Relaxed surfaces of CsMoO3F (P4bm)

Miller indices refer to the conventional cell with roughly a = 7.8 Å, c = 6.5 Å. A slab's termination, or an adsorbate's site, needn't be the most stable one. Unless it was free, the lattice is the bulk crystal's, which may come from another functional.

A (001) slab (8 Cs, 8 F, 8 Mo and 24 O atoms), relaxed in r2SCAN+rVV10 with the first 12 atoms held:
48
Lattice="7.7766 0 0 0 7.7766 0 0 0 29.5071" pbc="T T F"
O 1.955 1.934 13.113
O 5.843 1.955 13.113
O 1.934 5.822 13.113
O 5.822 5.843 13.113
Cs 0 0 14.752
Cs 3.888 0 14.755
Cs 0 3.888 14.755
Cs 3.888 3.888 14.752
F 1.984 1.904 15.96
F 5.872 1.984 15.96
F 1.904 5.793 15.96
F 5.793 5.872 15.96
Cs 3.888 0 8.566
Cs 0 3.888 8.566
F 1.972 1.916 9.397
F 5.86 1.972 9.397
F 1.916 5.805 9.397
F 5.805 5.86 9.397
O 1.97 0.009 11.232
O 3.879 1.918 11.232
O 7.768 1.97 11.232
O 1.918 3.897 11.232
O 5.859 3.879 11.232
O 0.009 5.806 11.232
O 3.897 5.859 11.232
O 5.806 7.768 11.232
Mo 5.628 1.74 11.396
Mo 1.74 2.148 11.396
Mo 6.037 5.628 11.396
Mo 2.148 6.037 11.396
O 1.944 0.012 17.778
O 3.876 1.944 17.778
O 7.764 1.944 17.778
O 1.944 3.901 17.778
O 5.832 3.876 17.778
O 0.012 5.833 17.778
O 3.901 5.832 17.778
O 5.833 7.764 17.778
Mo 5.621 1.733 17.946
Mo 1.733 2.156 17.946
Mo 6.044 5.621 17.946
Mo 2.156 6.044 17.946
O 1.961 1.927 19.655
O 5.85 1.961 19.655
O 1.927 5.815 19.655
O 5.815 5.85 19.655
Cs 0 0 20.589
Cs 3.888 3.888 20.589

A (100) slab (8 Cs, 8 F, 8 Mo and 24 O atoms), relaxed in r2SCAN+rVV10 with the first 16 atoms held:
48
Lattice="6.5649 0 0 0 7.7766 0 0 0 31.954" pbc="T T F"
Cs 3.53 0 14.033
O 6.559 1.957 14.042
Cs 3.533 3.888 14.033
O 6.559 5.82 14.023
Mo 0.186 5.628 15.772
F 4.738 1.984 15.937
O 1.89 1.955 15.967
O 6.559 3.879 15.964
O 1.89 5.843 15.987
F 4.738 5.872 16.017
O 6.559 7.767 15.99
Mo 0.186 1.74 16.182
Cs 3.533 0 17.921
O 6.559 1.931 17.931
Cs 3.53 3.888 17.921
O 6.559 5.845 17.912
O 5.822 2.544 7.577
O 1.544 3.994 7.997
F 5.238 5.042 8.336
Mo 6.56 3.666 8.638
Cs 5.067 0.121 9.243
O 0.161 2.64 10.097
O 0.35 5.474 10.216
Cs 3.318 4.007 10.348
O 0.231 0.026 11.83
F 4.873 1.789 11.821
Mo 0.339 6.018 11.9
F 4.862 5.964 11.97
O 1.925 2.076 12.129
Mo 0.215 2.215 12.309
O 6.488 3.949 12.324
O 1.994 5.763 12.342
O 6.488 0.061 19.63
O 1.994 1.875 19.612
Mo 0.215 6.103 19.645
O 1.925 5.965 19.825
F 4.862 2.076 19.984
Mo 0.339 2.13 20.054
O 0.231 3.914 20.124
F 4.873 5.677 20.133
Cs 3.318 0.119 21.606
O 0.35 1.586 21.738
O 0.161 6.528 21.857
Cs 5.067 4.009 22.711
Mo 6.56 7.554 23.316
F 5.238 1.154 23.618
O 1.544 0.106 23.957
O 5.822 6.432 24.377

A (001) slab (8 Cs, 8 F, 8 Mo and 24 O atoms), relaxed in r2SCAN+rVV10 with the first 24 atoms held:
48
Lattice="7.7766 0 0 0 7.7766 0 0 0 27.8702" pbc="T T F"
O 1.957 0.01 11.219
O 3.879 1.931 11.219
O 7.767 1.957 11.219
O 1.931 3.898 11.219
O 5.845 3.879 11.219
O 0.01 5.82 11.219
O 3.898 5.845 11.219
O 5.82 7.767 11.219
Mo 5.628 1.74 11.411
Mo 1.74 2.149 11.411
Mo 6.037 5.628 11.411
Mo 2.149 6.037 11.411
O 1.955 1.934 13.115
O 5.843 1.955 13.115
O 1.934 5.822 13.115
O 5.822 5.843 13.115
Cs 0 0 14.755
Cs 3.888 0 14.757
Cs 0 3.888 14.757
Cs 3.888 3.888 14.755
F 1.984 1.904 15.963
F 5.872 1.984 15.963
F 1.904 5.793 15.963
F 5.793 5.872 15.963
Cs 3.888 0 8.691
Cs 0 3.888 8.691
Cs 0 0 8.777
Cs 3.888 3.888 8.777
F 1.945 1.943 9.239
F 5.833 1.945 9.239
F 1.943 5.832 9.239
F 5.832 5.833 9.239
O 1.956 0.021 17.802
O 3.867 1.932 17.802
O 7.755 1.956 17.802
O 1.932 3.91 17.802
O 5.844 3.867 17.802
O 0.021 5.821 17.802
O 3.91 5.844 17.802
O 5.821 7.755 17.802
Mo 5.66 1.771 18.088
Mo 1.771 2.117 18.088
Mo 6.005 5.66 18.088
Mo 2.117 6.005 18.088
O 5.796 1.908 19.746
O 1.908 1.981 19.746
O 5.869 5.796 19.746
O 1.981 5.869 19.746

A (201) slab (16 Cs, 16 F, 16 Mo and 48 O atoms), relaxed in r2SCAN+rVV10 with the first 36 atoms held:
96
Lattice="7.7766 0 0 0 15.2599 0 0 0 29.7786" pbc="T T F"
Mo 1.74 2.94 13.138
Mo 2.149 10.57 13.138
O 3.879 2.664 13.228
O 7.767 2.677 13.206
O 0.01 10.294 13.228
O 3.898 10.307 13.206
Cs 0 6.706 13.347
Cs 3.888 6.704 13.346
Cs 0 14.334 13.346
Cs 3.888 14.336 13.347
Mo 5.628 2.732 13.491
Mo 6.037 10.362 13.491
O 1.955 4.297 14.192
O 5.843 4.308 14.174
O 1.934 11.927 14.192
O 5.822 11.938 14.174
O 1.957 1.685 14.881
O 5.82 1.675 14.898
O 1.931 9.315 14.881
O 5.845 9.305 14.898
F 5.872 6.773 15.6
F 5.793 14.403 15.6
F 1.984 6.732 15.668
F 1.904 14.362 15.668
Mo 2.149 0.959 16.484
Mo 1.74 8.589 16.484
O 0.01 0.683 16.573
O 3.898 0.696 16.551
O 3.879 8.313 16.573
O 7.767 8.326 16.551
Cs 0 4.723 16.691
Cs 3.888 4.725 16.693
Cs 0 12.355 16.693
Cs 3.888 12.353 16.691
Mo 6.037 0.75 16.836
Mo 5.628 8.38 16.836
O 1.939 6.076 8.331
O 1.949 13.706 8.331
F 5.762 3.448 8.708
F 5.903 11.078 8.708
F 1.865 3.269 8.922
F 2.023 10.899 8.922
Mo 2.13 5.087 9.702
Mo 1.759 12.717 9.702
O 3.919 4.797 9.78
O 7.746 12.427 9.78
Cs 0.027 1.26 9.902
O 7.714 4.728 9.855
Cs 3.861 8.89 9.902
O 3.95 12.358 9.855
Cs 3.82 1.317 9.952
Cs 0.068 8.947 9.952
Mo 5.972 4.751 10.143
Mo 5.693 12.381 10.143
O 5.793 6.442 10.498
O 5.872 14.072 10.498
O 1.88 6.233 10.995
O 2.008 13.863 10.995
O 1.953 3.609 11.544
O 1.935 11.239 11.544
O 5.809 3.79 11.602
O 5.856 11.42 11.602
F 5.868 1.201 12.173
F 5.797 8.831 12.173
F 1.981 1.066 12.339
F 1.907 8.696 12.339
O 5.818 2.331 17.526
O 5.847 9.961 17.526
O 1.936 2.288 17.595
O 1.952 9.918 17.595
O 1.922 7.207 18.173
O 5.835 7.333 18.232
O 1.967 14.837 18.173
O 5.83 14.963 18.232
F 5.797 4.748 18.889
F 5.868 12.378 18.889
O 3.857 6.305 19.844
Mo 2.104 6.595 19.813
O 0.031 13.935 19.844
Mo 1.784 14.225 19.813
O 0.059 6.265 19.916
O 3.83 13.895 19.916
Cs 3.964 2.449 20.027
Cs 7.701 10.079 20.027
F 1.953 4.644 20.123
F 1.936 12.274 20.123
Cs 7.681 2.552 20.155
Mo 6.034 6.291 20.221
Cs 3.984 10.182 20.155
Mo 5.631 13.921 20.221
O 5.862 0.229 20.92
O 1.918 0.29 20.895
O 1.971 7.92 20.895
O 5.803 7.859 20.92
O 5.838 5.179 21.503
O 5.827 12.809 21.503

A (111) slab (12 Cs, 12 F, 12 Mo and 36 O atoms), relaxed in r2SCAN+rVV10 with the first 32 atoms held:
72
Lattice="10.1771 0 0 4.2347 9.2542 0 0 0 29.3487" pbc="T T F"
F 8.576 8.774 12.405
F 11.608 4.186 12.492
O 10.393 1.775 12.552
O 8.91 4.085 12.552
O 7.422 6.419 12.562
O 5.954 8.706 12.562
O 6.216 3.974 12.728
O 13.407 8.626 12.728
Mo 10.123 3.233 13.519
Cs 6.635 0.993 13.782
Cs 3.664 5.62 13.782
Mo 7.464 8.061 13.963
F 4.402 2.76 14.556
F 11.547 7.482 14.556
O 3.207 0.423 14.684
O 1.704 2.747 14.673
O 10.413 5.034 14.673
O 8.925 7.367 14.684
O 9.188 2.632 14.847
O 6.201 7.249 14.824
Mo 2.917 2.217 15.849
Mo 10.436 6.357 15.849
Cs 6.637 4.261 15.888
Cs 13.842 8.889 15.888
F 4.341 6.055 16.621
F 7.373 1.467 16.707
O 4.676 1.366 16.767
O 3.188 3.699 16.778
O 11.896 5.986 16.778
O 10.393 8.31 16.767
O 1.982 1.255 16.943
O 9.172 5.907 16.943
F 7.695 1.674 7.845
F 5.068 6.522 8.211
O 3.756 4.046 8.825
O 12.448 6.359 8.825
Cs 10.809 3.673 9.347
Mo 3.768 5.687 9.392
Cs 7.333 7.976 9.383
Mo 7.42 1.497 9.672
O 6.012 0.593 10.058
F 1.302 1.002 10.312
F 8.659 5.394 10.312
O 8.798 0.738 10.397
O 7.303 3.065 10.397
O 5.974 5.419 10.442
O 4.442 7.804 10.442
O 3.384 5.441 11.083
Cs 3.658 2.41 11.582
Mo 7.143 4.948 11.626
Cs 10.92 6.951 11.582
Mo 4.5 9.064 11.626
Mo 5.928 0.539 17.733
Cs 6.939 7.723 17.663
Cs 9.667 2.94 17.978
Mo 3.215 5.332 18.185
O 7.751 0.052 18.784
O 6.244 2.399 18.784
O 4.625 4.583 18.924
O 13.298 6.926 18.924
O 12.085 4.493 18.991
O 9.256 9.211 19.097
F 6.888 5.55 19.421
F 4.942 8.581 19.421
Mo 6.397 3.734 19.972
Mo 13.263 8.89 19.972
Cs 2.916 1.914 20.116
Cs 10.16 6.482 20.116
O 9.563 1.159 20.551
O 8.005 3.586 20.551
O 5.382 3.424 21.312
O 12.559 8.096 21.312
